Relaxed crystal structures

Cu3As2 (R-3m), relaxed in r2SCAN+rVV10:
{"group": "R-3m", "cell": {"a": 3.988, "c": 17.474}, "sites": [["Cu", "3a", 0, 0, 0], ["Cu", "6c", 0, 0, 0.2725], ["As", "6c", 0, 0, 0.4275]]}

Cu3As2 (P-421m), relaxed in r2SCAN+rVV10:
{"group": "P-42_1m", "cell": {"a": 6.234, "c": 4.214}, "sites": [["Cu", "2a", 0, 0, 0], ["Cu", "4e", 0.1448, 0.6448, 0.7581], ["As", "4e", 0.2716, 0.7716, 0.2608]]}

Cu3As2 (R32), relaxed in r2SCAN+rVV10:
{"group": "R32", "cell": {"a": 6.191, "c": 7.21}, "sites": [["Cu", "9e", 0.2499, 0, 0.5], ["As", "6c", 0, 0, 0.2386]]}

Cu3As2 (Ibam), relaxed in r2SCAN+rVV10:
{"group": "Ibam", "cell": {"a": 5.889, "b": 9.928, "c": 5.062}, "sites": [["Cu", "4a", 0, 0, 0.25], ["Cu", "8j", 0.1662, 0.3887, 0], ["As", "8j", 0.2382, 0.6455, 0]]}

Cu3As2 (C2/m), relaxed in r2SCAN+rVV10:
{"group": "C2/m", "cell": {"a": 7.858, "b": 3.646, "c": 87.995, "beta": 89.27}, "sites": [["Cu", "4i", 0.1494, 0, 0.0045], ["Cu", "4i", 0.4484, 0, 0.0135], ["Cu", "4i", 0.7477, 0, 0.0224], ["Cu", "4i", 0.0465, 0, 0.0315], ["Cu", "4i", 0.3457, 0, 0.0404], ["Cu", "4i", 0.6448, 0, 0.0494], ["Cu", "4i", 0.9438, 0, 0.0584], ["Cu", "4i", 0.243, 0, 0.0674], ["Cu", "4i", 0.5423, 0, 0.0763], ["Cu", "4i", 0.841, 0, 0.0854], ["Cu", "4i", 0.1402, 0, 0.0944], ["Cu", "4i", 0.4395, 0, 0.1033], ["Cu", "4i", 0.7382, 0, 0.1123], ["Cu", "4i", 0.0374, 0, 0.1213], ["Cu", "4i", 0.3365, 0, 0.1302], ["Cu", "4i", 0.6354, 0, 0.1393], ["Cu", "4i", 0.9342, 0, 0.1482], ["Cu", "4i", 0.2332, 0, 0.1572], ["Cu", "4i", 0.5314, 0, 0.1663], ["Cu", "4i", 0.8323, 0, 0.1751], ["Cu", "4i", 0.1309, 0, 0.184], ["Cu", "4i", 0.434, 0, 0.1937], ["Cu", "4i", 0.7341, 0, 0.2016], ["Cu", "4i", 0.0379, 0, 0.2118], ["As", "4i", 0.325, 0, 0.2222], ["As", "4i", 0.9132, 0, 0.2412], ["As", "4i", 0.6633, 0, 0.2595], ["As", "4i", 0.2813, 0, 0.2758], ["As", "4i", 0.0491, 0, 0.2956], ["As", "4i", 0.6705, 0, 0.3115], ["As", "4i", 0.4378, 0, 0.3314], ["As", "4i", 0.0595, 0, 0.3472], ["As", "4i", 0.8268, 0, 0.3671], ["As", "4i", 0.4488, 0, 0.3829], ["As", "4i", 0.2161, 0, 0.4028], ["As", "4i", 0.8382, 0, 0.4186], ["As", "4i", 0.6053, 0, 0.4386], ["As", "4i", 0.2274, 0, 0.4543], ["As", "4i", -0.0055, 0, 0.4743], ["As", "4i", 0.6165, 0, 0.4901]]}

Cu3As2 (C2/m), relaxed in r2SCAN+rVV10:
{"group": "C2/m", "cell": {"a": 7.752, "b": 3.671, "c": 22.195, "beta": 93}, "sites": [["Cu", "4i", 0.1539, 0, 0.0182], ["Cu", "4i", 0.4623, 0, 0.0541], ["Cu", "4i", 0.7709, 0, 0.0893], ["Cu", "4i", 0.0808, 0, 0.1254], ["Cu", "4i", 0.3837, 0, 0.1623], ["Cu", "4i", 0.6875, 0, 0.2004], ["As", "4i", 0.9942, 0, 0.233], ["As", "4i", 0.191, 0, 0.328], ["As", "4i", 0.5658, 0, 0.3883], ["As", "4i", 0.8081, 0, 0.4691]]}

Cu3As2 (C2/m), relaxed in r2SCAN+rVV10:
{"group": "C2/m", "cell": {"a": 7.709, "b": 3.661, "c": 22.935, "beta": 83.08}, "sites": [["Cu", "4i", 0.1451, 0, 0.017], ["Cu", "4i", 0.4361, 0, 0.0528], ["Cu", "4i", 0.7289, 0, 0.0878], ["Cu", "4i", 0.0233, 0, 0.1227], ["Cu", "4i", 0.3141, 0, 0.1606], ["Cu", "4i", 0.9004, 0, 0.2317], ["As", "4i", 0.6048, 0, 0.1971], ["As", "4i", 0.8169, 0, 0.333], ["As", "4i", 0.4483, 0, 0.3842], ["As", "4i", 0.1913, 0, 0.4722]]}

Cu3As2 (P2/m), relaxed in r2SCAN+rVV10:
{"group": "P2/m", "cell": {"a": 6.575, "b": 3.705, "c": 51.912, "beta": 89.57}, "sites": [["Cu", "2m", 0.1236, 0, 0.0178], ["Cu", "2m", 0.6243, 0, 0.0177], ["Cu", "2n", 0.3739, 0.5, 0.0178], ["Cu", "2n", 0.874, 0.5, 0.0178], ["Cu", "2m", 0.372, 0, 0.0534], ["Cu", "2m", 0.8717, 0, 0.0535], ["Cu", "2n", 0.1226, 0.5, 0.0533], ["Cu", "2n", 0.6209, 0.5, 0.0533], ["Cu", "2m", 0.1211, 0, 0.089], ["Cu", "2m", 0.6183, 0, 0.0891], ["Cu", "2n", 0.3693, 0.5, 0.0892], ["Cu", "2n", 0.8698, 0.5, 0.0887], ["Cu", "2m", 0.3673, 0, 0.125], ["Cu", "2m", 0.8679, 0, 0.1241], ["Cu", "2n", 0.1148, 0.5, 0.1247], ["Cu", "2n", 0.6199, 0.5, 0.1245], ["Cu", "2m", 0.1066, 0, 0.1602], ["Cu", "2m", 0.6243, 0, 0.16], ["Cu", "2n", 0.366, 0.5, 0.1596], ["Cu", "2n", 0.8641, 0.5, 0.1608], ["Cu", "2m", 0.3649, 0, 0.1921], ["Cu", "2m", 0.8616, 0, 0.197], ["Cu", "2n", 0.1115, 0.5, 0.198], ["Cu", "2n", 0.6138, 0.5, 0.1986], ["As", "2m", 0.1458, 0, 0.2285], ["As", "2m", 0.5734, 0, 0.2293], ["As", "2m", 0.8743, 0, 0.2782], ["As", "2n", 0.3706, 0.5, 0.2781], ["As", "2m", 0.2042, 0, 0.3036], ["As", "2n", 0.7014, 0.5, 0.3028], ["As", "2m", 0.5274, 0, 0.3481], ["As", "2n", 0.027, 0.5, 0.3482], ["As", "2m", 0.8582, 0, 0.373], ["As", "2n", 0.3581, 0.5, 0.3728], ["As", "2m", 0.1809, 0, 0.4179], ["As", "2n", 0.6808, 0.5, 0.418], ["As", "2m", 0.5118, 0, 0.4427], ["As", "2n", 1.012, 0.5, 0.4426], ["As", "2m", 0.8345, 0, 0.4877], ["As", "2n", 0.3344, 0.5, 0.4877]]}

Cu3As2 (C2/m), relaxed in r2SCAN+rVV10:
{"group": "C2/m", "cell": {"a": 23.984, "b": 3.967, "c": 6.522, "beta": 94.7}, "sites": [["Cu", "4i", 0.0271, 0, 0.3523], ["Cu", "4i", 0.1031, 0, 0.1127], ["Cu", "4i", 0.2765, 0, 0.4356], ["Cu", "4i", 0.3344, 0, 0.771], ["Cu", "4i", 0.3811, 0, 0.1114], ["Cu", "4i", 0.4584, 0, 0.3867], ["As", "4i", 0.0977, 0, 0.6837], ["As", "4i", 0.1714, 0, 0.4344], ["As", "4i", 0.2775, 0, 0.0696], ["As", "4i", 0.4603, 0, 0.8589]]}
